Relaxed structures from a DFT study of C at the asymmetric 52.2° grain boundary (3 -4 0)/(2 -11 10) (Σ75) in fcc Ir

They can include metastable forms and reference structures, such as a clean host or a free molecule. Learned potentials proposed many of the starting structures, and made any amorphous part.

A form of the boundary (C8Ir239), relaxed in r2SCAN:
247
Lattice="9.8028 0 -0.0081 2.2622 11.3109 -0.0103 3.8412 -0.0718 31.7531" pbc="T T T"
Ir 8.483 0.261 0.19
Ir 9.231 4.031 0.186
Ir 9.991 7.812 0.178
Ir 5.841 0.792 0.591
Ir 6.605 4.582 0.599
Ir 7.345 8.324 0.558
Ir 4.705 8.848 0.923
Ir 3.201 1.327 0.984
Ir 3.954 5.085 0.97
Ir 1.306 5.612 1.323
Ir 0.558 1.865 1.368
Ir 2.073 9.388 1.35
Ir 8.489 6.147 1.72
Ir 9.23 9.92 1.676
Ir 7.726 2.369 1.777
Ir 5.085 2.899 2.112
Ir 5.844 6.667 2.107
Ir 6.591 10.441 2.097
Ir 2.455 3.446 2.517
Ir 3.196 7.209 2.482
Ir 3.955 10.972 2.48
Ir 10.371 7.728 2.849
Ir 8.841 0.193 2.86
Ir 9.603 3.943 2.915
Ir 6.214 0.712 3.319
Ir 6.998 4.472 3.255
Ir 7.723 8.234 3.257
Ir 3.584 1.25 3.645
Ir 5.058 8.768 3.585
Ir 4.343 5.045 3.663
Ir 0.953 1.773 4.011
Ir 1.687 5.545 3.981
Ir 2.445 9.461 4.097
Ir 9.625 9.807 4.332
Ir 8.889 6.109 4.378
Ir 8.081 2.168 4.556
Ir 6.911 10.333 4.728
Ir 5.45 2.866 4.791
Ir 6.252 6.581 4.782
Ir 2.912 3.429 5.19
Ir 3.581 7.13 5.162
Ir 10.813 7.604 5.491
Ir 2.353 -0.001 5.599
Ir 10.087 3.777 5.638
C 12.498 10.786 5.59
Ir 7.335 4.427 5.926
Ir 6.199 0.779 6.156
Ir 8.263 8.547 6.245
Ir 5.504 8.605 6.181
C 9.331 10.278 6.193
Ir 4.795 4.959 6.359
Ir 9.786 1.165 6.484
C 1.96 4.237 6.757
Ir 2.781 9.243 6.764
Ir 9.414 5.997 6.995
Ir 3.841 1.853 7.111
C 8.826 4.007 7.218
Ir 2.421 6.05 7.281
Ir 6.821 6.619 7.368
Ir 6.514 10.597 7.354
Ir 7.62 2.388 7.644
Ir 10.252 10.956 7.779
Ir 10.495 8.231 8.018
Ir 1.596 2.942 8.181
Ir 1.931 0.272 8.262
Ir 5.287 3.527 8.645
Ir 4.586 8.915 8.558
Ir 4.753 6.206 8.685
Ir 5.727 0.859 8.818
Ir 8.31 9.42 8.96
Ir 9.137 4.139 9.198
Ir 9.494 1.368 9.28
Ir 8.653 6.817 9.267
Ir 12.118 9.978 9.428
Ir 2.973 4.642 9.707
Ir 12.431 7.312 9.655
Ir 3.442 1.946 9.792
Ir 6.079 10.549 10.014
Ir 6.402 7.829 10.105
Ir 6.793 5.189 10.197
Ir 7.199 2.529 10.326
Ir 9.849 11.096 10.481
Ir 10.199 8.421 10.677
Ir 10.558 5.735 10.782
Ir 10.951 3.055 10.863
Ir 1.529 0.36 10.97
Ir 4.183 8.974 11.173
Ir 4.907 3.6 11.349
Ir 4.521 6.283 11.303
Ir 5.312 0.92 11.493
Ir 7.931 9.53 11.65
Ir 8.313 6.838 11.843
Ir 8.683 4.148 11.902
Ir 9.057 1.451 11.996
Ir 11.708 10.084 12.168
Ir 12.088 7.4 12.324
Ir 2.653 4.699 12.411
Ir 3.029 2.011 12.517
Ir 5.675 10.637 12.681
Ir 6.048 7.946 12.826
Ir 6.43 5.254 12.926
Ir 6.802 2.574 13.028
Ir 9.447 11.191 13.179
Ir 9.819 8.502 13.343
Ir 10.198 5.808 13.464
Ir 10.576 3.115 13.555
Ir 10.961 0.435 13.689
Ir 3.791 9.062 13.856
Ir 4.161 6.362 13.973
Ir 4.549 3.664 14.062
Ir 4.928 0.984 14.207
Ir 7.564 9.609 14.345
Ir 7.937 6.922 14.498
Ir 8.318 4.225 14.588
Ir 8.691 1.535 14.704
Ir 11.335 10.162 14.853
Ir 11.715 7.475 14.994
Ir 12.093 4.776 15.091
Ir 2.664 2.086 15.22
Ir 5.301 10.713 15.367
Ir 5.68 8.025 15.499
Ir 6.05 5.33 15.614
Ir 6.435 2.642 15.736
Ir 9.071 11.263 15.868
Ir 9.445 8.574 16.02
Ir 9.83 5.885 16.143
Ir 10.2 3.19 16.257
Ir 10.579 0.502 16.389
Ir 13.216 9.129 16.536
Ir 3.787 6.439 16.665
Ir 4.165 3.74 16.762
Ir 4.545 1.053 16.903
Ir 7.189 9.68 17.052
Ir 7.562 6.991 17.168
Ir 7.943 4.293 17.258
Ir 8.316 1.606 17.412
Ir 10.952 10.231 17.549
Ir 11.331 7.551 17.694
Ir 11.719 4.853 17.783
Ir 12.089 2.154 17.9
Ir 4.919 10.781 18.067
Ir 5.304 8.101 18.201
Ir 5.682 5.407 18.292
Ir 6.061 2.713 18.414
Ir 6.433 0.024 18.578
Ir 9.078 8.641 18.728
Ir 9.45 5.962 18.83
Ir 9.832 3.27 18.931
Ir 10.205 0.578 19.075
Ir 12.851 9.205 19.239
Ir 13.227 6.516 19.345
Ir 3.792 3.815 19.432
Ir 4.172 1.132 19.589
Ir 6.823 9.764 19.761
Ir 7.567 4.378 19.914
Ir 7.197 7.068 19.854
Ir 7.949 1.685 20.106
Ir 10.568 10.296 20.264
Ir 10.973 7.615 20.407
Ir 11.359 4.933 20.453
Ir 11.697 2.241 20.583
Ir 14.351 10.855 20.786
Ir 4.929 8.16 20.893
Ir 5.322 5.481 20.974
Ir 5.681 2.795 21.079
Ir 6.031 0.119 21.275
Ir 8.681 8.686 21.43
Ir 9.087 6.027 21.559
Ir 9.801 0.666 21.742
Ir 9.478 3.387 21.652
Ir 12.907 6.573 22.05
Ir 12.438 9.269 21.964
Ir 13.252 3.904 22.093
Ir 3.762 1.237 22.328
Ir 7.227 4.398 22.489
Ir 6.386 9.848 22.477
Ir 6.743 7.076 22.558
Ir 7.57 1.795 22.797
Ir 10.153 10.356 22.938
Ir 11.127 5.01 23.071
Ir 10.593 7.688 23.111
Ir 11.294 2.3 23.199
Ir 13.949 10.943 23.495
Ir 14.284 8.273 23.575
Ir 5.385 2.984 23.738
Ir 5.628 0.259 23.978
Ir 8.26 8.828 24.112
Ir 9.366 0.618 24.403
Ir 9.059 4.596 24.388
Ir 13.459 5.165 24.475
C 7.054 7.209 24.538
Ir 12.039 9.363 24.645
Ir 6.466 5.219 24.761
Ir 13.099 1.972 24.992
C 13.92 6.978 24.999
Ir 6.094 10.05 25.273
Ir 11.085 6.256 25.397
Ir 7.617 2.669 25.511
C 6.549 0.938 25.563
Ir 10.376 2.61 25.575
Ir 9.681 10.436 25.601
Ir 8.545 6.788 25.83
Ir 5.793 7.438 26.119
C 3.382 0.43 26.166
Ir 13.527 11.217 26.158
Ir 5.067 3.611 26.265
Ir 12.299 4.085 26.594
Ir 12.968 7.787 26.566
Ir 8.969 0.882 27.028
Ir 9.628 4.634 26.974
Ir 10.43 8.349 26.965
Ir 7.799 9.047 27.201
Ir 6.255 1.409 27.424
Ir 6.991 5.106 27.379
Ir 13.435 1.755 27.659
Ir 14.927 9.442 27.745
Ir 14.193 5.671 27.775
Ir 11.537 6.171 28.094
Ir 12.296 9.966 28.111
Ir 10.822 2.447 28.172
Ir 9.666 10.504 28.438
Ir 8.157 2.981 28.5
Ir 8.882 6.744 28.502
Ir 6.277 7.273 28.841
Ir 5.509 3.488 28.907
Ir 7.039 11.023 28.897
Ir 13.425 7.769 29.239
Ir 11.925 0.243 29.276
Ir 12.684 4.006 29.274
Ir 10.036 4.548 29.649
Ir 10.795 8.316 29.645
Ir 9.289 0.774 29.659
Ir 7.391 5.069 30.036
Ir 8.154 8.846 29.979
Ir 6.65 1.295 30.08
Ir 13.807 1.827 30.406
Ir 14.574 5.604 30.433
Ir 15.322 9.35 30.389
Ir 11.175 2.367 30.834
Ir 11.926 6.13 30.786
Ir 12.679 9.889 30.773
Ir 8.535 2.891 31.198
Ir 9.275 6.634 31.157
Ir 10.039 10.423 31.165
Ir 5.889 3.404 31.579
Ir 6.649 7.184 31.571
Ir 7.397 10.955 31.566

A form of the boundary (C8Ir239), relaxed in r2SCAN:
247
Lattice="9.8028 0 0.001 2.2622 11.3109 -0.0094 3.6756 0.09 31.8479" pbc="T T T"
Ir 8.483 0.265 0.189
Ir 9.232 4.033 0.193
Ir 9.982 7.804 0.189
Ir 5.841 0.796 0.585
Ir 6.597 4.561 0.585
Ir 7.346 8.334 0.571
Ir 4.717 8.863 0.943
Ir 3.198 1.323 0.955
Ir 3.956 5.088 0.961
Ir 1.31 5.615 1.324
Ir 2.071 9.394 1.325
Ir 0.565 1.859 1.358
Ir 7.723 2.373 1.74
Ir 8.48 6.143 1.729
Ir 9.23 9.923 1.702
Ir 5.081 2.9 2.112
Ir 5.836 6.665 2.101
Ir 6.597 10.452 2.104
Ir 2.456 3.443 2.526
Ir 3.202 7.199 2.473
Ir 3.956 10.974 2.498
Ir 8.867 0.204 2.893
Ir 9.607 3.941 2.905
Ir 10.366 7.743 2.871
Ir 6.198 0.731 3.292
Ir 6.97 4.473 3.258
Ir 7.735 8.226 3.279
Ir 5.08 8.754 3.605
Ir 3.567 1.253 3.67
Ir 4.34 5.021 3.674
Ir 0.955 1.778 4.021
Ir 1.685 5.545 3.981
Ir 2.456 9.3 4.006
Ir 9.629 9.845 4.346
Ir 8.074 2.289 4.443
Ir 8.88 6.07 4.401
Ir 6.956 10.338 4.723
Ir 6.242 6.56 4.785
Ir 5.409 2.817 4.865
Ir 2.853 3.427 5.203
Ir 3.59 7.116 5.172
Ir 4.422 10.916 5.178
Ir 10.789 7.635 5.495
Ir 9.17 0.156 5.594
Ir 10.042 3.878 5.611
Ir 6.463 0.657 5.984
Ir 7.382 4.441 5.999
Ir 8.282 8.429 6.144
Ir 5.531 8.62 6.226
Ir 4.753 4.942 6.37
C 1.842 4.321 6.742
Ir 2.757 9.218 6.714
C 3.23 11.188 6.718
Ir 9.38 6.01 7.02
C 8.431 10.188 7.028
Ir 8.471 2.265 7.115
Ir 3.863 2.098 7.192
Ir 2.391 6.119 7.305
Ir 6.445 10.81 7.272
Ir 6.78 6.615 7.372
C 7.239 3.651 7.882
Ir 10.134 11.047 7.941
Ir 10.488 8.271 8.038
Ir 11.262 3.063 8.221
Ir 1.845 0.425 8.356
Ir 4.538 9.013 8.57
Ir 5.423 3.607 8.684
Ir 4.718 6.269 8.708
Ir 5.651 0.974 8.91
Ir 8.231 9.462 8.952
Ir 8.876 4.114 9.073
Ir 8.592 6.832 9.275
Ir 9.379 1.459 9.422
Ir 12.055 10.058 9.457
Ir 12.387 7.397 9.687
Ir 3.375 2.072 9.838
Ir 2.897 4.728 9.764
Ir 6.001 10.647 10.039
Ir 6.354 7.917 10.15
Ir 6.72 5.271 10.309
Ir 7.124 2.578 10.478
Ir 9.778 11.186 10.556
Ir 10.113 8.494 10.684
Ir 10.481 5.793 10.802
Ir 10.875 3.134 10.904
Ir 1.472 0.441 11.038
Ir 4.13 9.053 11.19
Ir 4.444 6.357 11.331
Ir 4.84 3.689 11.431
Ir 5.227 0.999 11.545
Ir 7.862 9.613 11.693
Ir 8.623 4.234 11.941
Ir 8.263 6.918 11.876
Ir 8.996 1.525 12.077
Ir 11.648 10.159 12.202
Ir 12.012 7.476 12.349
Ir 2.577 4.779 12.459
Ir 2.96 2.093 12.579
Ir 5.599 10.71 12.721
Ir 5.98 8.023 12.866
Ir 6.363 5.341 12.983
Ir 6.729 2.654 13.108
Ir 9.372 11.266 13.246
Ir 9.76 8.582 13.379
Ir 10.131 5.889 13.501
Ir 10.507 3.193 13.604
Ir 10.89 0.511 13.749
Ir 3.718 9.131 13.889
Ir 4.094 6.442 14.017
Ir 4.476 3.751 14.12
Ir 4.848 1.063 14.244
Ir 7.499 9.686 14.383
Ir 7.868 7.001 14.542
Ir 8.254 4.305 14.625
Ir 8.627 1.613 14.77
Ir 11.266 10.239 14.889
Ir 11.645 7.551 15.034
Ir 12.024 4.857 15.141
Ir 2.595 2.168 15.277
Ir 5.232 10.791 15.404
Ir 5.612 8.102 15.539
Ir 5.982 5.414 15.668
Ir 6.364 2.719 15.776
Ir 9.003 11.342 15.914
Ir 9.38 8.655 16.071
Ir 9.761 5.959 16.18
Ir 10.132 3.272 16.309
Ir 10.512 0.583 16.444
Ir 13.149 9.206 16.57
Ir 3.72 6.517 16.707
Ir 4.099 3.823 16.814
Ir 4.478 1.134 16.959
Ir 7.117 9.761 17.078
Ir 7.49 7.069 17.222
Ir 7.876 4.373 17.305
Ir 8.245 1.688 17.465
Ir 10.896 10.31 17.603
Ir 11.267 7.622 17.728
Ir 11.649 4.932 17.83
Ir 12.026 2.243 17.959
Ir 4.853 10.862 18.099
Ir 5.236 8.181 18.244
Ir 5.613 5.484 18.346
Ir 5.984 2.791 18.469
Ir 6.372 0.107 18.602
Ir 9.015 8.72 18.74
Ir 9.381 6.032 18.864
Ir 9.764 3.351 18.982
Ir 10.144 0.664 19.127
Ir 12.784 9.281 19.269
Ir 13.167 6.595 19.389
Ir 3.732 3.898 19.499
Ir 4.096 1.215 19.645
Ir 6.748 9.849 19.771
Ir 7.121 7.139 19.906
Ir 7.481 4.456 19.971
Ir 7.882 1.761 20.155
Ir 10.517 10.375 20.302
Ir 10.904 7.685 20.417
Ir 11.3 5.016 20.517
Ir 11.614 2.321 20.657
Ir 14.272 10.932 20.81
Ir 4.869 8.239 20.943
Ir 5.263 5.581 21.045
Ir 5.631 2.88 21.163
Ir 5.966 0.188 21.292
Ir 8.62 8.795 21.37
Ir 9.024 6.103 21.538
Ir 9.39 3.456 21.698
Ir 9.743 0.727 21.809
Ir 12.369 9.302 22.009
Ir 12.847 6.646 22.084
Ir 3.357 3.977 22.161
Ir 3.689 1.315 22.39
Ir 6.365 9.914 22.426
Ir 7.152 4.541 22.572
Ir 6.868 7.259 22.774
Ir 7.513 1.912 22.895
Ir 10.093 10.4 22.937
Ir 11.026 5.105 23.14
Ir 10.321 7.767 23.163
Ir 11.206 2.361 23.278
Ir 13.899 10.949 23.492
Ir 4.482 8.31 23.627
Ir 5.256 3.102 23.809
Ir 5.61 0.327 23.906
C 8.505 7.723 23.965
Ir 8.964 4.758 24.476
Ir 13.353 5.254 24.543
Ir 9.299 0.563 24.575
Ir 7.273 9.108 24.732
Ir 11.881 9.275 24.656
C 7.313 1.186 24.82
Ir 6.364 5.364 24.828
C 12.514 0.186 25.129
Ir 12.987 2.156 25.134
C 13.902 7.053 25.106
Ir 10.991 6.432 25.478
Ir 10.213 2.754 25.621
Ir 7.462 2.944 25.704
Ir 8.362 6.933 25.849
Ir 9.281 10.717 25.863
Ir 5.702 7.496 26.237
Ir 6.574 11.218 26.254
Ir 4.955 3.739 26.353
Ir 12.891 7.947 26.645
Ir 11.321 0.457 26.67
Ir 12.153 4.258 26.676
Ir 10.335 8.556 26.982
Ir 8.788 1.035 27.124
Ir 9.502 4.814 27.063
Ir 6.864 5.304 27.447
Ir 7.67 9.085 27.404
Ir 6.114 1.529 27.502
Ir 13.288 2.073 27.841
Ir 14.788 9.595 27.827
Ir 14.059 5.829 27.867
Ir 10.664 2.62 28.243
Ir 11.403 6.353 28.174
Ir 12.177 10.12 28.178
Ir 8.009 3.147 28.569
Ir 8.774 6.901 28.589
Ir 9.546 10.643 28.556
Ir 6.137 7.433 28.943
Ir 5.377 3.63 28.977
Ir 6.876 11.169 28.955
Ir 11.788 0.4 29.349
Ir 13.288 7.931 29.321
Ir 12.542 4.174 29.375
Ir 9.147 0.921 29.744
Ir 9.908 4.709 29.746
Ir 10.663 8.473 29.735
Ir 6.513 1.451 30.146
Ir 7.264 5.23 30.118
Ir 8.021 9 30.107
Ir 13.673 1.98 30.523
Ir 14.434 5.759 30.524
Ir 15.179 9.515 30.49
Ir 11.027 2.511 30.905
Ir 11.788 6.286 30.886
Ir 12.546 10.051 30.893
Ir 8.398 3.04 31.277
Ir 9.147 6.813 31.263
Ir 9.903 10.578 31.262
Ir 5.762 3.57 31.659
Ir 6.512 7.341 31.655
Ir 7.26 11.108 31.659

A form of the boundary (C8Ir239), relaxed in r2SCAN:
247
Lattice="9.8028 0 -0.0016 2.2622 11.3109 -0.0104 3.8955 -0.121 31.7266" pbc="T T T"
Ir 8.486 0.261 0.165
Ir 9.242 4.042 0.191
Ir 9.99 7.795 0.186
Ir 7.343 8.324 0.535
Ir 5.845 0.791 0.582
Ir 6.602 4.57 0.578
Ir 3.205 1.328 0.947
Ir 4.706 8.841 0.905
Ir 3.947 5.102 0.951
Ir 0.576 1.861 1.335
Ir 1.299 5.614 1.326
Ir 2.069 9.386 1.324
Ir 7.726 2.374 1.743
Ir 8.488 6.143 1.743
Ir 9.238 9.917 1.69
Ir 5.087 2.915 2.104
Ir 5.825 6.653 2.094
Ir 6.592 10.437 2.079
Ir 2.432 3.433 2.497
Ir 3.184 7.194 2.466
Ir 3.967 10.97 2.482
Ir 8.895 0.2 2.795
Ir 9.591 3.901 2.918
Ir 10.382 7.793 2.892
Ir 6.979 4.457 3.25
Ir 7.723 8.271 3.193
Ir 6.169 0.712 3.252
Ir 3.574 1.246 3.638
Ir 4.307 4.997 3.641
Ir 5.064 8.789 3.568
Ir 0.976 1.741 3.991
Ir 1.657 5.542 3.988
Ir 2.499 9.352 4.036
Ir 8.9 6.142 4.407
Ir 9.738 9.982 4.42
Ir 8.093 2.138 4.533
Ir 6.909 10.324 4.711
Ir 5.428 2.829 4.831
Ir 6.2 6.601 4.753
Ir 3.59 7.108 5.136
Ir 2.891 3.407 5.181
Ir 4.406 10.991 5.281
C 8.202 0.278 5.423
Ir 10.856 7.699 5.516
Ir 10.102 3.673 5.67
C 7.869 7.298 5.653
Ir 7.306 4.401 5.932
Ir 6.285 0.602 6.044
Ir 5.416 8.635 6.163
Ir 4.761 4.902 6.329
Ir 9.782 0.97 6.388
Ir 8.447 8.962 6.444
Ir 12.535 9.572 6.737
C 1.933 4.261 6.757
Ir 3.932 1.886 7.047
Ir 9.554 5.922 7.034
C 8.798 3.991 7.197
Ir 2.458 6.065 7.261
Ir 6.521 10.633 7.296
Ir 7.012 6.798 7.398
Ir 7.626 2.352 7.632
Ir 10.256 10.927 7.847
Ir 10.557 8.248 8.018
Ir 1.9 0.225 8.12
Ir 1.614 2.903 8.134
Ir 4.551 8.889 8.511
Ir 5.328 3.497 8.625
Ir 4.826 6.186 8.591
Ir 5.756 0.83 8.793
Ir 8.339 9.422 8.99
Ir 9.177 4.096 9.17
Ir 9.505 1.346 9.274
Ir 8.733 6.782 9.281
Ir 12.146 9.958 9.425
Ir 2.689 7.276 9.64
Ir 3.459 1.913 9.736
Ir 3.022 4.614 9.67
Ir 6.431 7.806 10.031
Ir 6.092 10.521 9.972
Ir 6.832 5.161 10.165
Ir 7.226 2.499 10.303
Ir 9.879 11.073 10.473
Ir 10.246 8.394 10.667
Ir 10.99 3.021 10.822
Ir 10.606 5.696 10.764
Ir 1.574 0.336 10.926
Ir 4.222 8.943 11.145
Ir 4.946 3.576 11.324
Ir 4.568 6.249 11.263
Ir 5.331 0.892 11.457
Ir 7.954 9.499 11.639
Ir 8.351 6.811 11.829
Ir 8.719 4.12 11.872
Ir 9.096 1.43 11.973
Ir 11.751 10.058 12.148
Ir 12.129 7.368 12.301
Ir 2.701 4.67 12.388
Ir 3.067 1.984 12.486
Ir 5.709 10.611 12.654
Ir 6.087 7.92 12.797
Ir 6.467 5.226 12.895
Ir 6.836 2.547 12.998
Ir 9.481 11.162 13.151
Ir 9.852 8.479 13.322
Ir 10.237 5.782 13.439
Ir 10.615 3.09 13.526
Ir 11 0.41 13.655
Ir 3.828 9.035 13.829
Ir 4.203 6.334 13.941
Ir 4.589 3.637 14.035
Ir 4.965 0.956 14.174
Ir 7.598 9.583 14.33
Ir 7.972 6.895 14.474
Ir 8.355 4.198 14.557
Ir 8.727 1.508 14.669
Ir 11.37 10.137 14.829
Ir 11.751 7.448 14.968
Ir 12.129 4.75 15.067
Ir 2.705 2.061 15.194
Ir 5.338 10.686 15.344
Ir 5.717 7.997 15.477
Ir 6.09 5.305 15.585
Ir 6.471 2.613 15.707
Ir 9.109 11.236 15.852
Ir 9.489 8.577 16.008
Ir 9.87 5.885 16.129
Ir 10.244 3.193 16.238
Ir 10.622 0.503 16.371
Ir 13.256 9.129 16.52
Ir 3.832 6.44 16.647
Ir 4.21 3.742 16.747
Ir 4.591 1.053 16.885
Ir 7.233 9.682 17.046
Ir 7.989 4.295 17.241
Ir 7.606 6.992 17.158
Ir 8.362 1.607 17.384
Ir 10.996 10.234 17.541
Ir 11.371 7.553 17.679
Ir 11.758 4.856 17.773
Ir 12.132 2.155 17.885
Ir 4.96 10.78 18.059
Ir 5.345 8.1 18.188
Ir 5.724 5.408 18.276
Ir 6.109 2.711 18.393
Ir 6.48 0.028 18.564
Ir 9.124 8.643 18.717
Ir 9.494 5.964 18.82
Ir 9.874 3.27 18.918
Ir 10.252 0.579 19.06
Ir 12.893 9.206 19.228
Ir 13.26 6.52 19.327
Ir 3.831 3.822 19.414
Ir 4.21 1.132 19.567
Ir 6.865 9.76 19.742
Ir 7.241 7.07 19.842
Ir 7.61 4.379 19.886
Ir 8.006 1.691 20.076
Ir 10.629 10.298 20.258
Ir 11.014 7.614 20.391
Ir 11.392 4.941 20.452
Ir 11.738 2.247 20.569
Ir 14.387 10.854 20.788
Ir 4.971 8.169 20.893
Ir 5.714 2.796 21.048
Ir 5.354 5.494 20.95
Ir 6.081 0.117 21.242
Ir 8.734 8.691 21.412
Ir 9.129 6.029 21.55
Ir 9.868 0.669 21.743
Ir 9.529 3.384 21.683
Ir 12.939 6.576 22.044
Ir 12.502 9.277 21.979
Ir 13.272 3.913 22.075
Ir 3.815 1.232 22.29
Ir 7.227 4.408 22.433
Ir 6.455 9.844 22.441
Ir 6.783 7.094 22.545
Ir 7.622 1.767 22.724
Ir 10.205 10.36 22.922
Ir 11.135 5.004 23.123
Ir 10.633 7.692 23.089
Ir 11.41 2.301 23.203
Ir 14.346 8.287 23.581
Ir 14.06 10.965 23.595
Ir 5.403 2.942 23.697
Ir 5.705 0.263 23.867
Ir 8.335 8.838 24.083
Ir 8.949 4.392 24.317
Ir 9.439 0.557 24.419
Ir 13.502 5.125 24.454
C 7.162 7.199 24.518
Ir 6.406 5.268 24.681
Ir 12.029 9.303 24.667
Ir 3.426 1.618 24.978
C 14.027 6.929 24.957
Ir 7.513 2.228 25.271
Ir 6.179 10.22 25.327
Ir 11.2 6.288 25.386
Ir 10.545 2.554 25.552
Ir 9.676 10.588 25.671
Ir 8.654 6.789 25.783
Ir 5.859 7.517 26.045
C 8.092 3.892 26.061
Ir 5.105 3.491 26.198
C 7.759 10.912 26.292
Ir 11.554 0.199 26.433
Ir 13.07 7.783 26.534
Ir 12.371 4.082 26.578
Ir 10.533 8.36 26.884
Ir 9.052 0.866 27.004
Ir 9.76 4.589 26.961
Ir 7.867 9.052 27.182
Ir 6.223 1.208 27.295
Ir 7.06 5.048 27.307
Ir 13.462 1.837 27.678
Ir 14.304 5.648 27.726
Ir 14.985 9.449 27.724
Ir 10.896 2.4 28.147
Ir 11.654 6.193 28.073
Ir 12.387 9.944 28.076
Ir 8.237 2.919 28.521
Ir 8.981 6.733 28.465
Ir 9.791 10.478 28.463
Ir 5.578 3.397 28.823
Ir 6.369 7.288 28.796
Ir 7.065 10.99 28.919
Ir 11.994 0.22 29.232
Ir 12.777 3.996 29.249
Ir 13.529 7.757 29.217
Ir 9.369 0.753 29.635
Ir 10.136 4.537 29.621
Ir 10.873 8.275 29.611
Ir 6.723 1.273 30.024
Ir 7.472 5.047 29.972
Ir 8.234 8.816 29.971
Ir 13.891 1.804 30.391
Ir 14.661 5.576 30.389
Ir 15.385 9.329 30.38
Ir 11.255 2.349 30.81
Ir 12.014 6.088 30.764
Ir 12.755 9.862 30.767
Ir 9.358 6.62 31.137
Ir 10.115 10.399 31.133
Ir 8.617 2.866 31.179
Ir 5.97 3.394 31.529
Ir 6.718 7.148 31.523
Ir 7.475 10.929 31.549
